Relaxed structures: Si0.625Ge0.375/Si0.1875Ge0.8125 on Si0.625Ge0.375(001)

Each layer is strained to the substrate's lattice, and an alloy is one quasirandom cell.

A superlattice of the two layers (Ge55Si41), relaxed in r2SCAN:
96
Lattice="7.798 0 0 0 7.798 0 0 0 33.518" pbc="T T T"
Si 0.003 0.006 0.726
Ge 3.897 0.007 0.743
Si 0.025 3.895 0.695
Ge 3.873 3.895 0.709
Si 5.882 0.031 2.088
Si 1.916 3.901 2.095
Ge 5.883 3.866 2.083
Si 1.916 7.796 2.098
Si 1.93 1.945 3.443
Si 1.931 5.853 3.439
Si 5.867 1.925 3.476
Ge 5.865 5.874 3.471
Si 0.006 1.942 4.834
Si 3.893 1.94 4.766
Si 0.037 5.854 4.842
Si 3.862 5.856 4.785
Ge 3.89 0.003 6.18
Si 0.028 3.901 6.164
Ge 3.867 3.895 6.15
Si 0.008 7.794 6.191
Ge 5.874 3.931 7.547
Si 5.873 7.769 7.549
Si 1.923 0.022 7.552
Si 1.923 3.876 7.551
Si 1.931 1.945 8.896
Ge 5.866 1.924 8.925
Ge 1.959 5.852 8.919
Si 5.84 5.874 8.949
Ge 3.86 1.943 10.289
Si 3.914 5.858 10.297
Ge 0.04 1.943 10.356
Ge 7.781 5.856 10.362
Si 0.031 3.897 11.735
Ge 3.867 3.924 11.696
Ge 3.89 7.775 11.723
Si 0.011 0.004 11.759
Si 5.866 0.023 13.086
Si 1.932 3.907 13.119
Ge 5.867 3.873 13.089
Si 1.933 7.79 13.117
Si 1.95 1.944 14.458
Si 5.847 1.921 14.468
Si 1.945 5.854 14.468
Ge 5.853 5.877 14.482
Si 3.901 1.937 15.805
Si 7.795 1.937 15.799
Si 0.03 5.858 15.834
Si 3.869 5.858 15.83
Ge 3.913 0.004 17.226
Ge 7.785 0.006 17.218
Ge 0.003 3.89 17.179
Ge 3.895 3.893 17.187
Ge 1.942 3.863 18.635
Ge 5.855 3.924 18.624
Si 5.855 7.774 18.627
Ge 1.943 0.034 18.663
Ge 5.858 1.924 20.012
Ge 1.938 5.838 20.048
Si 5.86 5.873 20.011
Si 1.938 1.959 20.062
Ge 3.884 1.954 21.427
Ge 3.936 5.846 21.42
Ge 0.012 1.953 21.477
Ge 7.76 5.847 21.471
Si 7.795 0 22.855
Ge 3.933 3.901 22.875
Si 7.767 3.9 22.875
Ge 3.901 7.797 22.854
Ge 5.876 0.004 24.263
Ge 1.923 3.903 24.263
Si 5.876 3.896 24.264
Ge 1.921 7.794 24.26
Ge 1.942 1.945 25.708
Ge 5.857 1.978 25.677
Ge 5.857 5.821 25.677
Ge 1.942 5.853 25.708
Ge 3.914 1.949 27.129
Ge 7.784 1.95 27.142
Ge 3.906 5.848 27.128
Ge 7.792 5.848 27.141
Ge -0.001 3.9 28.573
Ge 3.901 3.9 28.571
Ge 3.938 7.796 28.582
Ge 7.761 7.796 28.583
Ge 1.947 0.024 29.986
Ge 1.947 3.874 30.012
Ge 5.852 3.927 30.015
Si 5.853 7.773 30.013
Si 1.942 1.938 31.4
Ge 5.856 1.923 31.399
Ge 1.943 5.859 31.413
Si 5.857 5.875 31.403
Ge 0.033 1.941 32.832
Ge 3.867 1.939 32.794
Ge 3.927 5.861 32.805
Ge 7.772 5.859 32.844
